Relaxed crystal structures

Sr2PtH6 (I4/mmm), relaxed in r2SCAN:
{"group": "I4/mmm", "cell": {"a": 5.126, "c": 8.645}, "sites": [["Sr", "4d", 0, 0.5, 0.25], ["Pt", "2a", 0, 0, 0], ["H", "8h", 0.2277, 0.2277, 0], ["H", "4e", 0, 0, 0.2898]]}

La2NiH6 (P3m1), relaxed in r2SCAN:
{"group": "P3m1", "cell": {"a": 4.412, "c": 6.747}, "sites": [["La", "1a", 0, 0, 0], ["La", "1b", "1/3", "2/3", 0.4834], ["Ni", "1c", "2/3", "1/3", 0.2342], ["H", "1a", 0, 0, 0.6382], ["H", "1b", "1/3", "2/3", 0.8483], ["H", "1c", "2/3", "1/3", 0.0004], ["H", "3d", 0.8522, 0.1478, 0.3211]]}

La2NiH6 (P21/m), relaxed in r2SCAN:
{"group": "P2_1/m", "cell": {"a": 7.501, "b": 4.414, "c": 6.831, "beta": 89.97}, "sites": [["La", "2e", 0.087, 0.25, 0.2438], ["La", "2e", 0.4131, 0.25, 0.7586], ["Ni", "2e", 0.7521, 0.25, 0.003], ["H", "2e", 0.0784, 0.25, 0.6028], ["H", "2e", 0.4091, 0.25, 0.3986], ["H", "2e", 0.7506, 0.25, 0.2347], ["H", "2e", 0.9459, 0.25, 0.9195], ["H", "4f", 0.6521, 0.5295, 0.922]]}

Ac2NiH6 (P21/m), relaxed in r2SCAN:
{"group": "P2_1/m", "cell": {"a": 7.8, "b": 4.581, "c": 7.118, "beta": 89.96}, "sites": [["Ac", "2e", 0.0865, 0.25, 0.2417], ["Ac", "2e", 0.4136, 0.25, 0.7596], ["Ni", "2e", 0.7522, 0.25, -0.0003], ["H", "2e", 0.0818, 0.25, 0.6027], ["H", "2e", 0.4136, 0.25, 0.3974], ["H", "2e", 0.751, 0.25, 0.2228], ["H", "2e", 0.9398, 0.25, 0.9217], ["H", "4f", 0.6552, 0.5217, 0.9245]]}

Ac2CrH6 (Fm-3m), relaxed in r2SCAN:
{"group": "Fm-3m", "cell": {"a": 7.689}, "sites": [["Ac", "8c", 0.25, 0.25, 0.25], ["Cr", "4a", 0, 0, 0], ["H", "24e", 0.23, 0, 0]]}
